Relaxed surfaces of Ti3BO (Cmcm)

Miller indices refer to the conventional cell with roughly a = 3.1 Å, b = 9.8 Å, c = 7.5 Å. A slab's termination, or an adsorbate's site, needn't be the most stable one. Unless it was free, the lattice is the bulk crystal's, which may come from another functional.

A (010) slab (12 B, 12 O and 36 Ti atoms), relaxed in PBEsol:
60
Lattice="6.1338 0 0 0 7.4743 0 0 0 29.3723" pbc="T T F"
O 0 3.773 7.516
O 0 7.438 7.516
Ti 0 5.606 8.095
Ti 3.067 5.606 8.287
Ti 1.462 0.435 8.717
Ti 4.673 0.435 8.717
Ti 1.462 3.303 8.717
Ti 4.673 3.302 8.717
B 1.497 5.606 9.756
B 4.637 5.606 9.756
B 0 1.869 9.897
B 3.068 1.869 9.851
Ti 0 4.192 10.889
Ti 3.068 4.217 10.851
Ti 0 7.02 10.889
Ti 3.068 6.995 10.851
Ti 1.556 1.869 11.51
Ti 4.578 1.869 11.509
O 1.541 0.002 12.247
O 4.593 0.002 12.246
O 1.541 3.736 12.247
O 4.593 3.735 12.246
Ti 1.54 5.606 12.976
Ti 4.594 5.606 12.977
Ti 0 0.477 13.613
Ti 3.067 0.478 13.615
Ti 0 3.26 13.613
Ti 3.067 3.259 13.615
B 0 5.606 14.601
B 3.067 5.606 14.605
B 1.533 1.869 14.772
B 4.6 1.869 14.767
Ti 1.533 4.214 15.76
Ti 4.6 4.215 15.757
Ti 1.533 6.998 15.76
Ti 4.6 6.996 15.757
Ti 3.073 1.869 16.395
Ti 6.127 1.869 16.397
O 3.074 3.739 17.126
O 6.126 3.739 17.125
O 3.074 7.473 17.126
O 6.126 7.473 17.125
Ti 3.089 5.606 17.863
Ti 6.111 5.606 17.862
Ti 1.534 0.455 18.483
Ti 4.6 0.48 18.521
Ti 1.534 3.282 18.483
Ti 4.6 3.258 18.521
B 1.533 5.606 19.475
B 4.6 5.606 19.521
B 0.036 1.869 19.617
B 3.03 1.869 19.617
Ti 0.072 4.172 20.655
Ti 2.994 4.172 20.655
Ti 0.072 7.04 20.655
Ti 2.994 7.039 20.655
Ti 4.6 1.869 21.086
Ti 1.533 1.869 21.278
O 1.533 0.036 21.856
O 1.533 3.701 21.856

A (010) slab (6 B, 6 O and 18 Ti atoms), relaxed in PBEsol with the first 10 atoms held:
30
Lattice="3.0669 0 0 0 7.4743 0 0 0 28.6288" pbc="T T F"
O 1.533 0 12.241
O 1.533 3.737 12.241
Ti 1.533 5.606 12.984
Ti 0 0.476 13.61
Ti 0 3.261 13.61
B 0 5.606 14.604
B 1.533 1.869 14.768
Ti 1.533 4.213 15.762
Ti 1.533 6.998 15.762
Ti 0 1.869 16.388
O 0 3.821 7.519
O 0 7.39 7.519
Ti 0 5.606 8.188
Ti 1.533 0.423 8.64
Ti 1.533 3.315 8.64
B 1.533 5.606 9.741
B 0 1.869 9.885
Ti 0 4.206 10.889
Ti 0 7.005 10.889
Ti 1.533 1.869 11.496
O 0 0.001 17.119
O 0 3.736 17.119
Ti 0 5.606 17.866
Ti 1.533 0.468 18.512
Ti 1.533 3.27 18.512
B 1.533 5.606 19.504
B 0 1.869 19.584
Ti 0 4.162 20.603
Ti 0 7.049 20.603
Ti 1.533 1.869 21.177

A (130) slab (10 B, 10 O and 30 Ti atoms), relaxed in PBEsol:
50
Lattice="6.7144 0 0 0 7.4743 0 0 0 24.6546" pbc="T T F"
B 4.396 5.606 7.431
Ti 6.581 5.606 7.52
O 0.345 0.033 7.76
O 0.345 3.705 7.76
Ti 2.419 4.239 7.771
Ti 2.419 6.972 7.771
Ti 5.008 0.435 8.114
Ti 5.008 3.302 8.114
B 3.125 1.869 8.175
Ti 0.86 1.869 8.375
B 2.208 5.606 9.603
Ti 4.457 5.606 9.618
Ti 0.326 4.201 9.944
Ti 0.326 7.01 9.944
O 4.987 0.006 10.111
O 4.987 3.731 10.111
Ti 2.927 0.48 10.225
Ti 2.927 3.257 10.225
B 1.066 1.869 10.583
Ti 5.558 1.869 10.599
B 0.154 5.606 11.835
Ti 2.388 5.606 11.834
Ti 4.976 4.22 12.169
Ti 4.976 6.992 12.169
O 2.922 0 12.327
O 2.922 3.737 12.327
Ti 0.868 0.483 12.486
Ti 0.868 3.254 12.486
Ti 3.456 1.869 12.821
B 5.69 1.869 12.82
Ti 0.286 5.606 14.056
B 4.778 5.606 14.071
Ti 2.917 4.217 14.43
Ti 2.917 6.994 14.43
O 0.858 3.744 14.544
O 0.858 7.468 14.544
Ti 5.518 0.464 14.711
Ti 5.518 3.273 14.711
Ti 1.387 1.869 15.037
B 3.636 1.869 15.052
Ti 4.985 5.606 16.28
Ti 0.837 4.172 16.54
B 2.719 5.606 16.48
Ti 0.837 7.039 16.54
Ti 3.426 0.502 16.884
Ti 3.426 3.235 16.884
O 5.499 3.77 16.895
O 5.499 7.442 16.895
Ti 5.978 1.869 17.135
B 1.448 1.869 17.224

A (011) slab (8 B, 8 O and 24 Ti atoms), relaxed in PBEsol with the first 16 atoms held:
40
Lattice="3.0669 0 0 0 12.3103 0 0 0 26.4016" pbc="T T F"
Ti 1.533 11.115 11.046
Ti 1.533 1.857 11.626
B 0 0.091 12.03
O 0 3.234 12.079
B 0 6.377 12.129
O 1.533 9.389 12.079
Ti 1.533 4.611 12.532
Ti 1.533 7.664 13.113
Ti 0 10.188 13.289
Ti 1.533 0.166 13.839
Ti 0 2.69 14.016
Ti 0 5.743 14.596
O 0 0.965 15.049
B 1.533 3.977 14.999
O 1.533 7.12 15.049
B 1.533 10.263 15.099
Ti 0 2.467 7.543
Ti 1.533 4.578 7.925
Ti 0 7.342 8.153
Ti 0 10.238 8.795
O 0 5.561 9.038
O 1.533 11.58 8.997
B 1.533 2.523 9.221
B 1.533 8.471 9.228
Ti 0 0.705 9.479
Ti 0 3.838 10.154
Ti 1.533 6.319 10.293
Ti 0 8.59 10.905
Ti 0 8.526 15.468
Ti 0 11.565 16.121
Ti 1.533 1.795 16.201
Ti 0 4.073 16.828
Ti 1.533 6.58 17.085
B 0 8.031 17.594
Ti 1.533 9.682 17.589
B 0 1.9 17.87
O 1.533 4.79 18.041
O 0 11.081 18.221
Ti 1.533 0.137 18.328
Ti 1.533 3.052 18.859

A (023) slab (20 B, 20 O and 60 Ti atoms), relaxed in PBEsol:
100
Lattice="6.1338 0 0 1.5335 16.4664 0 0 0 25.7999" pbc="T T F"
O 1.533 14.861 7.523
Ti 1.535 4.301 8.342
Ti 4.599 4.3 8.341
O 3.067 8.574 8.282
O 6.133 8.574 8.282
B 3.073 11.665 8.305
B 6.128 11.665 8.305
Ti 1.534 7.213 8.42
Ti 4.6 7.213 8.417
Ti 2.982 15.754 8.41
Ti 6.218 15.754 8.41
Ti 3.067 1.588 8.525
Ti 1.533 13.178 8.542
Ti 6.134 1.583 8.615
Ti 1.533 10.045 8.635
Ti 4.601 10.053 8.627
Ti 4.6 13.124 8.599
B 3.067 5.598 9.23
B 6.133 5.597 9.227
O 1.54 2.699 9.525
O 4.594 2.699 9.525
B 4.6 16.202 10.131
B 1.533 16.217 10.189
Ti 3.067 8.457 10.427
Ti 6.134 8.457 10.427
Ti 3.059 11.57 10.492
Ti 6.142 11.57 10.493
Ti 3.067 3.663 10.63
Ti 6.134 3.667 10.635
O 1.534 13.049 10.585
O 4.6 13.049 10.596
Ti 3.068 14.516 10.832
Ti 6.133 14.516 10.832
Ti 1.544 1.184 10.885
Ti 4.59 1.183 10.886
Ti 1.534 5.999 10.852
Ti 4.6 5.999 10.853
B 1.533 9.912 11.15
B 4.6 9.909 11.158
O 3.067 7.023 11.859
O 6.134 7.023 11.857
B 1.534 4.055 12.432
B 4.599 4.055 12.432
Ti 1.533 12.914 12.621
Ti 4.6 12.913 12.624
Ti 1.533 15.997 12.673
Ti 4.6 15.995 12.662
O 1.533 0.965 12.9
O 4.6 0.965 12.9
Ti 1.534 8.038 12.868
Ti 4.6 8.039 12.868
Ti 3.067 10.359 12.932
Ti 6.134 10.358 12.931
Ti 3.067 2.4 13.126
Ti 6.134 2.402 13.138
Ti 3.067 5.483 13.179
Ti 6.134 5.484 13.176
B 3.066 14.342 13.368
B 6.135 14.342 13.368
O 1.533 11.374 13.941
O 4.6 11.374 13.943
B 3.067 8.485 14.649
B 6.134 8.488 14.641
Ti 1.523 0.747 14.914
Ti 4.611 0.747 14.914
Ti 3.066 12.398 14.948
Ti 6.135 12.398 14.947
Ti 1.532 3.881 14.968
Ti 4.602 3.881 14.968
O 3.067 5.348 15.215
O 6.134 5.348 15.204
Ti 1.533 14.734 15.169
Ti 4.6 14.73 15.165
Ti 1.541 6.827 15.308
Ti 4.593 6.827 15.307
Ti 1.534 9.94 15.373
Ti 4.6 9.94 15.373
B 3.067 2.18 15.611
B 6.134 2.195 15.669
O 3.06 15.697 16.275
O 6.14 15.698 16.275
B 1.533 12.799 16.57
B 4.601 12.8 16.573
Ti 3.067 0.347 17.185
Ti 6.134 5.273 17.201
Ti 6.133 8.344 17.173
Ti 3.067 8.352 17.165
Ti 6.134 0.343 17.275
Ti 3.067 5.219 17.258
Ti 1.618 2.643 17.39
Ti 4.516 2.643 17.39
Ti 3.066 11.184 17.38
Ti 6.134 11.184 17.382
B 1.528 6.732 17.495
B 4.606 6.732 17.495
O 1.533 9.823 17.518
O 4.601 9.823 17.518
Ti 3.066 14.096 17.458
Ti 6.135 14.097 17.459
O 3.067 3.536 18.277

A (131) slab (10 B, 10 O and 30 Ti atoms), relaxed in PBEsol with the first 19 atoms held:
50
Lattice="6.7144 0 0 2.1013 7.801 0 0 0 24.6934" pbc="T T F"
O 7.125 5.242 10.615
Ti 5.077 5.647 10.922
Ti 7.072 1.529 11.65
B 3.183 6.889 11.631
Ti 7.666 6.886 11.638
Ti 2.976 0.514 11.72
O 5.024 1.022 11.685
B 2.252 2.956 11.739
Ti 4.482 2.958 11.732
Ti 7.072 4.197 12.447
O 5.024 4.602 12.755
Ti 2.976 5.007 13.063
O 2.922 0.382 13.825
Ti 4.97 0.889 13.79
Ti 5.565 6.247 13.778
B 7.796 6.249 13.771
Ti 2.381 2.318 13.872
B 6.865 2.316 13.879
Ti 2.976 7.676 13.86
O 2.531 2.253 7.235
Ti 3.231 0.379 7.427
B 5.336 0.646 7.465
Ti 4.582 2.82 7.461
B 6.542 4.197 7.531
Ti 7.151 1.882 7.556
Ti 2.024 4.147 7.587
Ti 4.557 5.427 8.252
O 2.501 5.826 8.432
Ti 7.169 6.32 8.684
Ti 3.013 7.486 9.434
Ti 2.454 2.13 9.512
B 5.276 7.52 9.485
Ti 5.064 1.171 9.603
O 7.133 1.664 9.581
B 4.348 3.572 9.61
Ti 6.595 3.605 9.628
Ti 2.446 4.828 10.337
Ti 4.999 3.549 14.633
O 2.944 3.968 14.875
Ti 7.582 4.375 15.226
Ti 3.461 5.636 15.843
Ti 2.884 0.282 15.854
Ti 7.047 1.637 15.947
B 5.676 5.598 15.903
Ti 7.593 7.06 15.944
O 2.947 7.52 16.099
B 4.788 1.66 16.199
Ti 2.825 2.939 16.6
O 7.565 3.196 17.026
Ti 5.683 3.736 17.148

A (132) slab (12 B, 12 O and 36 Ti atoms), relaxed in PBEsol:
60
Lattice="6.7144 0 0 -2.5118 8.7078 0 0 0 25.3428" pbc="T T F"
Ti 0.685 7.731 7.456
B 2.794 8.03 7.518
Ti -0.234 4.886 7.61
O 2.516 0.919 7.694
Ti 0.429 0.455 7.921
O 4.601 5.239 7.92
Ti 4.545 1.392 8.03
Ti 2.634 5.691 8.223
B -0.202 2.765 8.423
Ti 1.994 2.687 8.472
Ti -1.586 6.61 9.257
B 0.679 6.575 9.26
Ti 4.557 3.799 9.374
Ti 2.55 7.981 9.734
O 2.514 4.12 9.75
O -2.113 8.488 9.841
Ti 2.444 0.246 9.88
Ti 0.466 4.424 10.14
Ti -0.142 1.641 10.348
B 4.334 1.6 10.298
B -1.437 5.472 11.174
Ti 3.045 5.464 11.158
Ti 2.458 2.661 11.326
Ti 0.448 6.828 11.616
O 0.411 2.98 11.725
O 2.505 7.318 11.73
Ti -2.152 7.832 11.814
Ti 5.071 3.313 12.089
B 2.255 0.478 12.249
Ti 4.479 0.485 12.24
Ti 0.955 4.322 13.103
B 3.179 4.329 13.094
Ti 0.363 1.495 13.254
Ti 5.074 5.684 13.529
O 5.023 1.827 13.618
O 0.417 6.197 13.613
Ti 2.475 6.687 13.727
Ti 2.976 2.146 14.017
B 4.359 8.043 14.169
Ti -0.123 8.051 14.185
B 1.1 3.207 15.045
Ti 5.576 3.167 14.995
Ti 4.968 0.383 15.203
Ti 2.99 4.561 15.463
O 5.036 5.028 15.502
O 2.92 0.688 15.593
Ti 0.373 5.535 15.609
Ti 0.877 1.009 15.969
B 2.243 6.94 16.083
Ti 4.509 6.905 16.086
B 5.636 2.043 16.919
Ti 3.44 2.12 16.87
Ti 0.288 7.824 17.12
Ti 0.889 3.416 17.312
Ti 5.005 4.352 17.421
O -1.679 8.276 17.423
O 2.918 3.889 17.649
Ti 3.157 8.629 17.732
B 0.128 5.486 17.825
Ti 2.238 5.784 17.887

A (011) slab (16 B, 16 O and 48 Ti atoms), relaxed in PBEsol:
80
Lattice="3.0669 0 0 0 24.6206 0 0 0 27.1283" pbc="T T F"
Ti 0 2.455 7.543
Ti 1.533 4.563 7.931
Ti 0 7.339 8.172
Ti 0 19.667 8.335
Ti 0 10.209 8.764
Ti 0 22.517 8.837
O 1.533 11.574 8.866
O 0 5.551 9.043
O 1.533 23.862 9.003
O 0 17.924 9.119
B 1.533 2.503 9.222
B 1.533 8.464 9.26
B 1.533 14.632 9.447
B 1.533 20.796 9.361
Ti 0 0.681 9.481
Ti 0 12.969 9.471
Ti 0 16.084 9.958
Ti 0 3.824 10.156
Ti 1.533 6.308 10.3
Ti 1.533 18.618 10.359
Ti 0 8.57 10.932
Ti 1.533 11.073 10.954
Ti 0 20.887 11.022
Ti 1.533 23.393 11.053
Ti 1.533 1.819 11.61
Ti 1.533 14.129 11.569
B 0 12.38 11.926
O 0 15.561 11.945
B 0 0.076 12.025
O 0 3.215 12.066
B 0 6.363 12.137
O 1.533 9.403 12.096
B 0 18.729 12.227
O 1.533 21.718 12.193
Ti 1.533 16.945 12.504
Ti 1.533 4.607 12.551
Ti 1.533 7.661 13.13
Ti 1.533 19.973 13.222
Ti 0 10.187 13.292
Ti 0 22.51 13.369
Ti 1.533 0.167 13.837
Ti 1.533 12.465 13.759
Ti 0 15.002 13.906
Ti 0 2.693 13.998
Ti 0 5.748 14.577
Ti 0 18.03 14.625
O 0 13.257 14.935
B 1.533 16.247 14.902
O 0 0.951 15.032
B 1.533 3.992 14.991
O 1.533 7.139 15.062
B 1.533 10.278 15.103
O 1.533 19.414 15.183
B 1.533 22.596 15.202
Ti 0 8.535 15.518
Ti 0 20.846 15.559
Ti 0 11.582 16.075
Ti 1.533 14.089 16.106
Ti 1.533 1.784 16.197
Ti 0 23.902 16.174
Ti 0 4.046 16.829
Ti 0 16.357 16.769
Ti 1.533 6.53 16.972
Ti 1.533 18.891 17.17
Ti 1.533 9.673 17.647
B 0 20.344 17.681
Ti 1.533 22.006 17.657
B 0 14.18 17.767
B 0 1.89 17.868
B 0 7.852 17.906
O 1.533 17.052 18.009
O 1.533 4.804 18.085
O 0 11.113 18.125
Ti 1.533 12.458 18.291
O 0 23.401 18.263
Ti 1.533 0.146 18.364
Ti 1.533 15.308 18.793
Ti 1.533 3.015 18.957
Ti 0 5.791 19.197
Ti 1.533 7.9 19.585

A (131) slab (20 B, 20 O and 60 Ti atoms), relaxed in PBEsol:
100
Lattice="6.7144 0 0 -2.5118 15.6019 0 0 0 25.5098" pbc="T T F"
O 2.521 2.274 7.269
Ti 3.212 0.383 7.465
B 5.31 0.675 7.467
Ti 4.564 2.829 7.499
Ti 0.433 1.892 7.589
B -0.162 4.208 7.557
Ti 2.015 4.175 7.616
Ti 4.559 5.439 8.258
Ti -0.251 13.253 8.31
O 2.478 5.928 8.387
O -2.126 13.679 8.529
Ti 2.625 14.19 8.714
Ti 0.433 6.212 8.847
B 5.247 7.58 9.305
O 2.466 9.449 9.398
Ti 2.445 2.126 9.544
Ti 2.978 7.514 9.499
Ti 4.519 9.938 9.538
Ti -1.592 15.32 9.502
B 0.671 15.3 9.498
Ti 5.063 1.162 9.635
O 0.404 1.674 9.618
B 4.331 3.595 9.635
Ti 0.418 8.944 9.641
B -0.234 11.398 9.603
Ti -0.138 3.597 9.656
Ti 1.967 11.344 9.683
Ti 2.449 4.832 10.339
Ti 4.535 12.614 10.284
O 0.392 5.253 10.643
O 2.505 13.035 10.58
Ti 5.042 5.668 10.885
Ti 0.455 13.425 10.874
Ti 0.958 6.9 11.627
B 3.183 6.892 11.616
Ti 2.444 9.334 11.626
B -1.438 14.684 11.636
Ti 3.043 14.672 11.637
Ti 2.96 0.495 11.733
O 5.019 1.006 11.738
Ti 0.366 1.514 11.695
Ti 5.039 8.342 11.657
O 0.382 8.825 11.673
B 4.336 10.718 11.703
Ti -0.135 10.764 11.735
B 2.251 2.947 11.756
Ti 4.484 2.949 11.773
Ti 0.367 4.189 12.47
Ti 2.452 12.001 12.471
O 5.024 4.602 12.755
O 0.41 12.403 12.755
Ti 2.966 5.015 13.039
Ti -1.631 12.806 13.039
Ti 5.563 6.256 13.737
O 2.951 0.379 13.837
B 1.082 6.258 13.754
Ti 2.967 7.69 13.815
O 5.028 8.199 13.772
Ti 0.372 8.71 13.777
Ti 0.956 14.043 13.775
B 3.2 14.089 13.807
Ti 5.008 0.863 13.852
B 0.15 2.313 13.894
Ti 2.374 2.305 13.883
B 2.259 10.122 13.874
Ti 4.493 10.134 13.873
Ti -1.623 15.472 13.883
Ti 5.005 3.537 14.625
Ti 0.366 11.381 14.635
O 2.94 3.951 14.867
O -1.684 11.772 14.93
Ti 0.884 4.373 15.171
Ti 3 12.193 15.226
Ti -1.146 13.462 15.827
Ti 2.915 0.261 15.869
Ti 3.471 5.608 15.854
B 5.717 5.61 15.875
O 2.929 7.53 15.892
Ti 4.984 8.042 15.875
B 1.055 13.408 15.907
Ti 0.355 1.691 16.011
Ti 0.888 7.079 15.966
B 0.15 9.507 16.012
Ti 2.413 9.487 16.008
Ti 3.016 14.868 15.972
O -1.645 15.357 16.112
B 4.8 1.625 16.205
Ti 2.9 2.992 16.662
Ti 4.911 10.617 16.796
O 2.947 11.128 16.981
O 0.855 3.277 17.123
Ti 1.072 11.554 17.199
Ti 5.488 3.765 17.252
Ti 1.317 5.029 17.894
Ti 2.9 7.312 17.921
B 3.495 4.997 17.953
Ti 5.483 6.375 18.01
B 4.737 8.529 18.043
Ti 0.121 8.821 18.045
O 0.812 6.931 18.241
